Relaxed structures: Pm-3m ScPd3(111) on P63/mmc Ru(0001)

3 cells of ScPd3(111) on 13 of Ru(0001), with [11-2] along [7-5-20]; the film is strained by +0.2% and +0.2% in the plane and +0.1% along its normal. The learned potential PET-MAD placed the film on the substrate, for up to three pairs of terminations. DFT then relaxed up to 6 Å on each side of the interface, with the rest of the substrate held and the rest of the film rigid, and the same atoms of each slab alone.

The interface (54 Pd, 78 Ru and 18 Sc atoms), relaxed in r2SCAN+rVV10:
150
Lattice="-2.6992 9.3502 0 -6.7479 -7.0126 0 0 0 38.4" pbc="T T F"
Ru -6.747 -5.455 7.044
Ru -5.397 -3.118 7.044
Ru -6.747 -0.78 7.044
Ru -4.048 -0.78 7.044
Ru -1.349 -0.78 7.044
Ru -8.097 1.557 7.044
Ru -5.397 1.557 7.044
Ru -2.698 1.557 7.044
Ru -6.747 3.895 7.044
Ru -4.048 3.895 7.044
Ru -1.349 3.895 7.044
Ru -5.397 6.232 7.044
Ru -2.698 6.232 7.044
Ru -6.748 -3.896 9.097
Ru -4.049 -3.896 9.097
Ru -8.097 -1.558 9.097
Ru -5.398 -1.558 9.097
Ru -2.699 -1.558 9.097
Ru -6.748 0.78 9.097
Ru -4.049 0.78 9.097
Ru -1.349 0.78 9.097
Ru -8.097 3.117 9.097
Ru -5.398 3.117 9.097
Ru -2.699 3.117 9.097
Ru -4.049 5.455 9.097
Ru -2.699 7.792 9.097
Ru -6.749 -5.455 11.248
Ru -5.399 -3.118 11.248
Ru -6.749 -0.78 11.248
Ru -4.049 -0.78 11.248
Ru -1.35 -0.78 11.248
Ru -8.098 1.557 11.248
Ru -5.399 1.557 11.248
Ru -2.7 1.557 11.248
Ru -6.749 3.895 11.248
Ru -4.049 3.895 11.248
Ru -1.35 3.895 11.248
Ru -5.399 6.232 11.248
Ru -2.7 6.232 11.248
Ru -6.748 -3.888 13.403
Ru -4.052 -3.886 13.405
Ru -5.403 -1.553 13.4
Ru -8.106 -1.549 13.391
Ru -2.707 -1.548 13.405
Ru -6.748 0.783 13.391
Ru -4.05 0.786 13.409
Ru -1.349 0.791 13.406
Ru -8.095 3.127 13.403
Ru -5.398 3.13 13.405
Ru -2.706 3.129 13.409
Ru -4.056 5.468 13.4
Ru -2.698 7.808 13.393
Ru -6.737 -5.458 15.539
Ru -5.394 -3.13 15.522
Ru -6.756 -0.794 15.504
Ru -4.063 -0.789 15.536
Ru -1.355 -0.771 15.513
Ru -8.088 1.565 15.503
Ru -5.393 1.558 15.514
Ru -2.697 1.56 15.511
Ru -6.739 3.907 15.52
Ru -4.056 3.909 15.538
Ru -1.36 3.896 15.514
Ru -5.417 6.238 15.515
Ru -2.714 6.243 15.505
Ru -8.127 -1.562 17.536
Ru -6.725 0.762 17.535
Ru -2.695 7.825 17.535
Ru -6.796 -3.91 17.599
Ru -4.044 -3.895 17.611
Ru -5.458 -1.604 17.597
Ru -2.707 -1.505 17.6
Ru -4.029 0.79 17.574
Ru -1.363 0.792 17.58
Ru -8.025 3.095 17.594
Ru -5.353 3.092 17.607
Ru -2.698 3.103 17.578
Ru -4.07 5.535 17.593
Pd -5.55 -3.43 19.902
Pd -2.864 -2.814 19.904
Pd -2.274 -0.031 19.941
Pd -4.262 1.998 19.939
Pd -1.52 2.7 19.943
Pd -6.381 3.905 19.908
Pd -7.537 -1.514 20.015
Pd -7.035 1.22 20.019
Pd -2.901 7.297 20.014
Sc -6.366 -6.237 20.095
Sc -4.888 -0.71 20.096
Sc -3.538 4.602 20.095
Pd -5.171 -5.046 22.24
Pd -4.466 -2.34 22.24
Pd -5.171 5.046 22.238
Sc -7.171 -3.119 22.278
Sc -1.794 -1.574 22.279
Pd -6.502 -0.366 22.287
Pd -3.803 0.404 22.266
Pd -1.129 1.162 22.266
Pd -8.559 1.553 22.286
Sc -5.84 2.35 22.28
Pd -3.124 3.102 22.267
Pd -2.442 5.824 22.286
Pd -6.739 -4.679 24.544
Sc -4.04 -3.898 24.544
Pd -6.065 -1.95 24.544
Pd -3.364 -1.171 24.545
Pd -0.667 -0.392 24.544
Sc -8.089 -0.002 24.544
Pd -5.39 0.776 24.544
Sc -2.691 1.556 24.544
Pd -7.413 2.725 24.545
Pd -4.715 3.504 24.544
Pd -2.015 4.284 24.545
Pd -4.04 6.23 24.544
Sc -6.29 -6.236 26.837
Pd -5.614 -3.508 26.837
Pd -2.916 -2.729 26.836
Pd -7.639 -1.562 26.836
Sc -4.94 -0.781 26.837
Pd -2.241 -0.004 26.836
Pd -6.965 1.167 26.836
Pd -4.264 1.946 26.837
Pd -1.566 2.725 26.836
Pd -6.289 3.892 26.836
Sc -3.59 4.673 26.837
Pd -2.914 7.4 26.837
Pd -5.169 -5.066 29.111
Sc -7.195 -3.121 29.14
Pd -4.492 -2.337 29.111
Sc -1.796 -1.563 29.14
Pd -6.514 -0.393 29.11
Pd -3.82 0.388 29.111
Pd -1.115 1.166 29.11
Pd -8.541 1.559 29.111
Sc -5.845 2.333 29.14
Pd -3.143 3.117 29.111
Pd -5.164 5.061 29.11
Pd -2.47 5.843 29.111
Sc -4.04 -3.898 31.293
Sc -8.089 -0.002 31.293
Sc -2.69 1.556 31.293
Pd -6.75 -4.658 31.37
Pd -6.082 -1.969 31.369
Pd -3.348 -1.174 31.371
Pd -0.684 -0.41 31.369
Pd -5.4 0.796 31.37
Pd -7.397 2.722 31.371
Pd -4.732 3.485 31.369
Pd -1.998 4.28 31.371
Pd -4.051 6.25 31.37

The strained slab of Pm-3m ScPd3(111) alone (54 Pd and 18 Sc atoms), relaxed in r2SCAN+rVV10:
72
Lattice="-2.6992 9.3502 0 -6.7479 -7.0126 0 0 0 25.6" pbc="T T F"
Pd -5.612 -3.511 7.115
Pd -2.9 -2.728 7.116
Pd -7.628 -1.574 7.116
Pd -2.23 -0.015 7.116
Pd -6.949 1.168 7.116
Pd -4.262 1.943 7.115
Pd -1.551 2.726 7.116
Pd -6.279 3.881 7.116
Pd -2.913 7.397 7.115
Sc -6.279 -6.24 7.203
Sc -4.93 -0.786 7.203
Sc -3.58 4.668 7.203
Pd -5.159 -5.072 9.372
Sc -7.183 -3.124 9.355
Pd -4.483 -2.343 9.373
Sc -1.784 -1.565 9.355
Pd -6.507 -0.397 9.371
Pd -3.809 0.382 9.372
Pd -1.109 1.162 9.371
Pd -8.532 1.553 9.373
Sc -5.833 2.331 9.355
Pd -3.134 3.111 9.373
Pd -5.157 5.058 9.371
Pd -2.46 5.837 9.372
Pd -6.739 -4.682 11.653
Sc -4.04 -3.901 11.653
Pd -6.065 -1.953 11.653
Pd -3.364 -1.174 11.654
Pd -0.667 -0.395 11.653
Sc -8.089 -0.005 11.653
Pd -5.389 0.772 11.653
Sc -2.691 1.553 11.653
Pd -7.413 2.722 11.654
Pd -4.715 3.501 11.653
Pd -2.014 4.28 11.654
Pd -4.04 6.227 11.653
Sc -6.289 -6.239 13.946
Pd -5.613 -3.511 13.946
Pd -2.916 -2.732 13.945
Pd -7.639 -1.565 13.945
Sc -4.94 -0.784 13.946
Pd -2.24 -0.007 13.945
Pd -6.965 1.164 13.945
Pd -4.264 1.943 13.946
Pd -1.566 2.722 13.945
Pd -6.289 3.889 13.945
Sc -3.59 4.67 13.946
Pd -2.914 7.397 13.946
Pd -5.169 -5.069 16.221
Sc -7.194 -3.124 16.25
Pd -4.492 -2.34 16.22
Sc -1.796 -1.566 16.25
Pd -6.513 -0.396 16.22
Pd -3.819 0.385 16.221
Pd -1.115 1.162 16.22
Pd -8.541 1.556 16.22
Sc -5.845 2.33 16.25
Pd -3.143 3.114 16.22
Pd -5.164 5.058 16.22
Pd -2.47 5.84 16.221
Sc -4.04 -3.901 18.402
Sc -8.089 -0.005 18.402
Sc -2.69 1.553 18.402
Pd -6.75 -4.661 18.48
Pd -6.082 -1.972 18.478
Pd -3.348 -1.177 18.48
Pd -0.683 -0.414 18.478
Pd -5.4 0.793 18.48
Pd -7.396 2.719 18.48
Pd -4.732 3.482 18.478
Pd -1.998 4.277 18.48
Pd -4.051 6.247 18.48
